Relaxed surfaces of Tl2S3 (Cc)

Miller indices refer to the conventional cell with roughly a = 7.0 Å, b = 10.3 Å, c = 7.3 Å, beta = 91.0°. A slab's termination, or an adsorbate's site, needn't be the most stable one. Unless it was free, the lattice is the bulk crystal's, which may come from another functional.

A (010) slab (18 S and 12 Tl atoms), relaxed in r2SCAN+rVV10:
30
Lattice="6.9033 0 0 -0.3065 7.197 0 0 0 28.4746" pbc="T T F"
Tl 6.732 3.445 7.263
Tl 3.43 5.882 7.499
S 1.734 1.374 8.064
S 4.962 1.436 8.567
S 3.264 2.644 8.669
S 6.569 6.275 9.398
S 1.3 4.991 9.483
S 4.963 5.068 9.99
Tl 0.146 2.137 10.688
Tl 3.345 0.062 10.88
Tl 3.209 3.583 12.356
Tl -0.041 5.758 12.62
S 5.122 1.382 13.181
S 1.433 1.376 13.836
S 6.66 2.596 13.92
S 4.731 4.974 14.638
S 3.055 6.194 14.555
S 1.518 4.98 15.294
Tl 3.564 2.16 15.854
Tl 6.507 7.182 16.119
Tl 6.643 3.661 17.594
Tl 3.444 5.736 17.786
S 1.664 1.47 18.484
S 4.905 1.392 18.992
S 3.27 2.676 19.077
S 6.563 6.242 19.806
S 1.357 5.035 19.908
S 5.032 4.972 20.41
Tl 0.131 2.283 20.976
Tl 3.127 7.044 21.212

A (001) slab (24 S and 16 Tl atoms), relaxed in r2SCAN+rVV10 with the first 18 atoms held:
40
Lattice="6.2339 0 0 -1.4105 11.4971 0 0 0 28.7941" pbc="T T F"
S 0.656 3.018 12.235
S 4.488 5.253 12.245
S 3.068 8.767 12.235
S 0.666 11.002 12.245
Tl 3.516 2.33 12.996
Tl -0.307 8.078 12.996
S -0.234 4.443 13.451
S 2.178 10.191 13.451
Tl 0.402 0.749 14.397
Tl 2.814 6.498 14.397
S 3.112 0.69 15.834
S 1.98 3.77 15.844
S -0.71 6.439 15.834
S 4.392 9.518 15.844
Tl 5.052 3.536 16.594
Tl 1.23 9.284 16.594
S 2.143 2.062 17.05
S 4.555 7.811 17.05
Tl 0.718 0.519 7.456
S 3.465 0.519 8.56
S 1.877 3.433 8.56
S -0.355 6.303 8.638
S 4.594 9.387 8.676
Tl 1.521 9.013 9.341
Tl 5.04 3.575 9.441
S 2.217 1.735 9.714
S 4.845 7.641 9.82
Tl 1.706 5.564 10.637
Tl 4.05 11.335 10.845
Tl 1.438 5.72 17.939
Tl 5.312 0.058 18.026
S 4.292 5.519 19.432
S 0.525 11.191 19.395
S 0.444 3.304 19.472
S 2.91 8.957 19.566
Tl -0.47 8.36 19.947
Tl 3.301 2.416 20.034
S -0.452 4.724 20.666
S 1.931 10.402 20.695
Tl 2.323 6.653 21.29

A (111) slab (18 S and 12 Tl atoms), relaxed in r2SCAN+rVV10 with the first 10 atoms held:
30
Lattice="6.2339 0 0 2.242 9.3725 0 0 0 27.1011" pbc="T T F"
Tl 1.65 6.293 11.614
S 2.15 3.343 11.791
Tl 5.222 3.769 12.452
S 4.488 7.22 12.761
Tl 0.572 0.297 13.184
S 2.313 3.175 13.875
S 3.282 1.362 14.149
S 6 7.627 14.156
S 6.89 5.78 14.471
Tl 3.516 5.923 15.487
Tl 1.887 0.625 7.414
S 4.539 7.105 7.353
S 4.696 1.389 8.218
Tl 7.574 7.492 8.163
Tl 3.181 3.925 8.844
S 4.719 6.834 9.409
S 5.75 5.03 9.617
S 6.105 1.862 9.695
S 0.812 0.047 10.071
Tl 3.685 0.215 11.186
Tl 5.425 2.634 16.051
S 8.272 9.095 16.072
Tl 5.118 9.309 16.918
S 2.037 3.455 17.171
Tl 6.629 5.931 17.665
S 2.119 8.815 18.153
S 3.015 7.005 18.471
S 3.502 3.867 18.619
S 4.491 2.06 18.798
Tl 1.198 1.957 19.633

A (021) slab (18 S and 12 Tl atoms), relaxed in r2SCAN+rVV10 with the first 10 atoms held:
30
Lattice="6.9033 0 0 3.1451 8.8739 0 0 0 26.453" pbc="T T F"
Tl 6.91 7.147 11.41
Tl 3.611 2.331 11.936
S 4.753 5.36 12.587
S 8.465 4.922 13.212
S 3.074 6.374 13.26
S 1.715 0.301 13.467
S 8.051 8.721 14.079
Tl 6.655 2.459 14.153
S 3.227 0.806 14.829
Tl 6.502 6.255 15.043
Tl 7.153 1.33 7.354
Tl 6.831 5.615 7.956
S 8.293 8.322 8.473
S 4.981 7.92 8.799
S 3.404 0.445 8.982
S 5.116 3.338 9.132
S 1.417 2.821 9.736
Tl 3.192 5.473 10.063
S 6.65 3.84 10.449
Tl 6.835 0.337 10.958
Tl 3.54 4.195 15.724
Tl 3.175 8.302 16.342
S 1.329 2.413 16.747
S 5.03 1.901 17.302
S 6.524 3.361 17.454
S 8.271 6.195 17.551
Tl 6.18 8.136 18.233
S 4.517 5.675 18.442
S 2.791 6.636 19.032
Tl 3.042 3.162 19.179

A (110) slab (18 S and 12 Tl atoms), relaxed in r2SCAN+rVV10 with the first 14 atoms held:
30
Lattice="6.2339 0 0 -0.1697 7.2016 0 0 0 30.915" pbc="T T F"
Tl 0.402 7.194 12.116
S 3.282 1.426 12.225
Tl 5.473 3.563 12.945
S 2.076 4.999 13.283
S 3.588 6.176 14.136
S 5.972 1.341 14.893
Tl 2.81 2.083 15.154
S 4.478 4.91 15.516
Tl 1.104 5.645 16.231
S 6.135 2.486 16.642
Tl 4.224 6.99 17.86
S 0.87 1.222 17.97
Tl 3.061 3.36 18.69
S 5.899 4.795 19.028
Tl 1.71 3.949 7.259
S 4.606 4.649 7.565
S 5.885 6.117 8.282
S 2.22 1.559 9.109
Tl 5.271 2.316 9.457
S 0.641 5.14 9.841
Tl 3.517 5.912 10.379
S 2.341 2.684 10.849
S 1.168 5.968 19.918
S 3.631 1.1 20.608
Tl 0.341 1.957 20.85
S 2.053 4.694 21.298
Tl 4.894 5.432 21.872
S 3.69 2.087 22.481
Tl 1.665 7.062 23.391
S 4.571 0.795 23.802

A (130) slab (24 S and 16 Tl atoms), relaxed in r2SCAN+rVV10 with the first 20 atoms held:
40
Lattice="7.2036 0 0 0.4406 11.5749 0 0 0 28.5264" pbc="T T F"
S 1.934 11.396 11.762
Tl 0.272 5.914 12.047
S 6.383 2.167 12.231
Tl 6.205 9.458 12.196
S 5.242 3.926 12.255
S 5.097 0.735 13.003
S 3.075 10.363 13.187
Tl 3.874 6.586 13.386
Tl 2.31 2.42 13.549
S 1.789 8.889 13.874
S 1.641 5.231 14.856
Tl 7.623 11.324 15.14
Tl 5.912 3.294 15.289
S 6.53 7.577 15.325
S 5.389 9.337 15.348
S 5.244 6.146 16.096
S 2.781 4.198 16.28
Tl 3.58 0.422 16.48
Tl 2.457 7.831 16.642
S 1.495 2.724 16.967
Tl 4.065 7.018 7.365
S 4.566 9.732 8.72
S 1.634 6.074 8.784
S 6.195 8.51 9.104
Tl 6.111 4.054 9.271
S 2.813 4.971 10.101
S 5.31 6.906 10.127
Tl 3.729 1.043 10.268
Tl 2.507 8.459 10.563
S 1.572 3.424 10.733
S 1.792 10.758 18.028
Tl 7.27 5.15 18.176
Tl 5.958 8.722 18.306
S 5.06 3.167 18.422
S 6.2 1.433 18.459
S 5.34 11.558 19.228
S 2.761 9.561 19.47
Tl 2.475 1.838 19.648
S 1.285 8.346 20.205
Tl 0.501 11.036 21.009

A (131) slab (24 S and 16 Tl atoms), relaxed in r2SCAN+rVV10 with the first 13 atoms held:
40
Lattice="9.4148 0 0 3.0932 9.7062 0 0 0 25.9029" pbc="T T F"
S 10.656 6.847 12.292
S 6.871 2.936 12.38
S 10.313 4.807 12.441
Tl 8.206 9.569 12.443
Tl 4.432 7.989 12.62
S 8.744 2.11 12.831
Tl 3.945 4.14 12.845
Tl 7.471 5.799 13.034
S 8.349 0.087 13.058
S 2.566 1.526 13.341
S 3.547 0.984 15.114
S 2.855 6.78 15.202
S 6.298 8.651 15.264
Tl 5.861 5.976 7.416
S 4.147 3.679 7.815
S 4.493 8.537 9.411
S 4.916 0.938 9.534
S 5.127 3.007 9.524
Tl 2.909 5.683 9.822
Tl 7.895 0.206 10.039
Tl 8.425 3.943 10.016
S 6.397 7.893 9.995
Tl 2.211 1.661 10.16
S 6.092 5.853 10.317
S 9.651 7.376 10.545
Tl 10.482 3.624 15.334
Tl 6.731 2.079 15.532
Tl 9.375 8.073 15.626
S 4.736 5.962 15.683
S 4.332 3.942 15.916
Tl 3.425 9.689 15.88
S 7.95 5.498 16.14
S 5.202 0.936 17.898
S 8.917 4.863 17.89
S 8.56 2.854 18.042
Tl 2.493 5.872 18.055
Tl 6.719 7.587 18.116
S 7.027 0.113 18.455
S 9.711 7.788 18.565
Tl 5.798 3.654 18.704

A (101) slab (30 S and 20 Tl atoms), relaxed in r2SCAN+rVV10 with the first 20 atoms held:
50
Lattice="10.1872 0 0 0 10.3824 0 0 0 26.4013" pbc="T T F"
Tl 8.958 6.165 11.509
Tl 3.864 9.409 11.509
S 4.458 2.265 11.56
S 9.551 2.926 11.56
S 2.41 2.218 11.886
S 7.504 2.974 11.886
S 2.233 6.646 12.077
S 7.326 8.927 12.077
Tl 5.143 5.941 12.213
Tl 0.049 9.633 12.213
Tl 6.515 0.974 13.948
Tl 1.421 4.218 13.948
S 2.015 7.456 13.999
S 7.108 8.117 13.999
S 10.155 7.409 14.324
S 5.061 8.165 14.324
S 9.977 1.455 14.516
S 4.884 3.736 14.516
Tl 2.7 0.749 14.651
Tl 7.793 4.442 14.651
S 7.147 6.573 7.266
S 2.054 9.001 7.266
Tl 9.991 6.175 7.481
Tl 4.897 9.398 7.481
Tl 1.365 0.904 9.142
Tl 6.458 4.288 9.142
S 6.894 7.357 9.169
S 1.801 8.217 9.169
S 4.818 7.297 9.442
S 9.911 8.277 9.442
S 4.658 1.459 9.605
S 9.752 3.732 9.605
Tl 7.56 0.691 9.952
Tl 2.467 4.5 9.952
S 9.751 2.276 16.42
S 4.657 2.916 16.42
Tl 3.893 6.168 16.479
Tl 8.986 9.405 16.479
S 7.719 2.28 16.757
S 2.626 2.912 16.757
S 7.473 6.518 16.834
S 2.38 9.055 16.834
Tl 0.215 5.931 17.111
Tl 5.308 9.643 17.111
Tl 1.344 0.786 18.683
Tl 6.438 4.405 18.683
S 7.217 7.354 18.76
S 2.124 8.219 18.76
S 5.184 7.448 19.013
S 0.091 8.125 19.013
